Relaxed point defects in Mn2Al3 (P4132)

Each is one defect in a periodic cell, named by the atoms that it adds and removes. Nearby atoms may have rearranged, and its site needn't be the most stable one. Unless it was free, the lattice is the bulk crystal's, which may come from another functional.

One Mn vacancy (Al48Mn31, net moment 3.3 μB), relaxed in r2SCAN:
79
Lattice="6.5532 6.4769 -6.4769 -6.5532 -6.5824 -6.5824 -13.1064 -0.211 -26.1185" pbc="T T T"
Al -12.78 -1.136 -34.607
Mn -11.016 0.947 -33.83
Mn -15.972 -3.963 -33.023
Mn -9.387 2.597 -32.99
Al -13.93 -2.203 -32.343
Mn -12.661 0.142 -32.253
Al -7.42 4.388 -32.269
Al -10.144 0.56 -31.3
Mn -11.888 -1.507 -30.636
Mn -13.529 -3.088 -29.832
Mn -7.005 3.448 -29.775
Al -15.553 -4.782 -29.078
Mn -10.27 -0.659 -28.956
Al -9.042 1.714 -29.017
Al -12.766 -1.103 -28.093
Al -13.422 -4.272 -27.471
Al -6.888 2.233 -27.427
Mn -11.2 0.92 -27.176
Al -8.532 0.128 -26.931
Al -10.614 -1.559 -26.462
Al -11.806 -3.766 -25.325
Al -5.212 2.71 -25.294
Mn -14.313 -4.681 -24.931
Mn -7.748 1.855 -24.881
Al -10.134 0.61 -24.767
Al -9.533 -2.575 -24.167
Mn -11.985 -1.285 -24.226
Al -7.868 -0.487 -23.664
Al -5.719 1.113 -23.17
Mn -10.303 -0.578 -22.442
Al -11.16 -3.119 -22.074
Al -4.579 3.373 -22.024
Mn -8.634 -2.168 -21.645
Al -6.234 -1.007 -21.564
Mn -4.477 1.046 -20.781
Al -8.506 0.188 -20.388
Mn -9.352 -3.839 -19.973
Al -10.629 -1.492 -19.915
Mn -2.842 2.694 -19.935
Mn -12.672 -6.279 -19.263
Al -7.384 -2.102 -19.291
Mn -6.121 0.26 -19.2
Al -0.83 4.443 -19.244
Al -3.6 0.682 -18.253
Al -9.504 -2.567 -17.635
Mn -5.351 -1.369 -17.559
Al -7.869 -0.447 -17.125
Mn -6.985 -3.015 -16.806
Mn -0.442 3.563 -16.737
Al -5.735 1.183 -16.635
Al -8.986 -4.703 -16.047
Al -2.49 1.871 -16.009
Mn -3.719 -0.534 -15.905
Mn -8.604 -2.16 -15.126
Al -6.227 -0.965 -15.039
Al -6.869 -4.181 -14.409
Al -0.346 2.417 -14.419
Mn -4.48 1.105 -14.263
Al -1.963 0.249 -13.944
Al -4.076 -1.432 -13.377
Al -5.233 -3.703 -12.277
Al 1.361 2.88 -12.204
Mn -7.742 -4.568 -11.876
Mn -0.974 1.72 -11.932
Al -3.542 0.701 -11.739
Al -2.977 -2.543 -11.078
Mn -5.34 -1.331 -11.037
Al -1.36 -0.438 -10.493
Al 0.835 1.239 -10.04
Mn -3.722 -0.48 -9.359
Al -4.597 -3.034 -8.972
Al 1.984 3.515 -8.93
Mn -2.092 -2.109 -8.551
Mn 4.526 4.487 -8.495
Al -1.949 0.284 -7.329
Al -4.078 -1.368 -6.838
Al -2.941 -2.441 -4.544
Al -1.314 -0.328 -4.069
Al 0.823 1.269 -3.551

One Al vacancy (Al47Mn32, net moment 0.3 μB), relaxed in r2SCAN:
79
Lattice="6.5532 6.4769 -6.4769 -6.5532 -6.5824 -6.5824 -13.1064 -0.211 -26.1185" pbc="T T T"
Mn -15.245 -2.465 -34.571
Al -12.799 -1.169 -34.621
Mn -11.004 0.908 -33.844
Mn -9.372 2.575 -33.023
Mn -19.18 -6.395 -32.341
Al -13.874 -2.191 -32.333
Mn -12.662 0.134 -32.268
Al -10.129 0.534 -31.32
Mn -11.862 -1.488 -30.608
Mn -13.539 -3.109 -29.852
Mn -7.022 3.398 -29.766
Al -15.585 -4.836 -29.148
Al -8.978 1.682 -29.106
Mn -10.236 -0.645 -28.933
Al -12.761 -1.087 -28.096
Al -6.842 2.21 -27.445
Mn -10.831 1.162 -27.242
Al -8.494 0.064 -26.88
Al -10.629 -1.493 -26.393
Al -13.898 -2.161 -25.823
Al -11.76 -3.824 -25.358
Al -5.233 2.703 -25.289
Mn -14.277 -4.698 -24.967
Mn -7.91 1.918 -25.04
Mn -10.097 0.475 -24.704
Al -9.501 -2.574 -24.175
Mn -11.913 -1.485 -24.071
Al -7.87 -0.485 -23.733
Al -5.725 1.118 -23.194
Mn -10.266 -0.638 -22.393
Al -11.135 -3.16 -22.073
Al -4.571 3.393 -22.004
Mn -8.595 -2.209 -21.623
Al -6.246 -0.979 -21.61
Al -6.862 2.255 -20.928
Mn -4.461 1.042 -20.801
Al -8.49 0.155 -20.384
Mn -9.372 -3.848 -19.996
Mn -2.817 2.686 -19.951
Al -10.639 -1.509 -19.91
Mn -12.681 -6.251 -19.291
Al -7.291 -2.126 -19.299
Mn -6.089 0.238 -19.225
Al -3.578 0.625 -18.267
Al -9.479 -2.581 -17.64
Mn -5.287 -1.452 -17.599
Al -7.821 -0.478 -17.181
Mn -6.97 -3.011 -16.772
Al -5.705 1.136 -16.668
Mn -0.437 3.527 -16.741
Al -8.999 -4.723 -16.039
Al -2.431 1.832 -15.992
Mn -3.688 -0.565 -15.905
Mn -8.596 -2.172 -15.121
Al -6.218 -0.974 -15.065
Mn -4.454 1.077 -14.279
Al -0.252 2.334 -14.349
Al -1.921 0.221 -13.866
Al -4.089 -1.448 -13.386
Al -7.329 -2.062 -12.781
Al -5.21 -3.721 -12.287
Al 1.411 2.739 -12.145
Mn -7.741 -4.582 -11.892
Mn -1.163 1.934 -11.823
Al -3.586 0.703 -11.73
Al -2.939 -2.517 -11.125
Mn -5.351 -1.326 -11.061
Al -1.309 -0.417 -10.593
Al 0.879 1.145 -10.117
Mn -3.709 -0.515 -9.372
Al -4.625 -3.002 -9.111
Al 1.97 3.479 -8.957
Mn 4.5 4.432 -8.522
Al -0.3 2.339 -7.854
Al -1.964 0.224 -7.348
Al -4.137 -1.448 -6.883
Al -2.924 -2.444 -4.585
Al -1.287 -0.335 -4.064
Al 0.859 1.264 -3.566
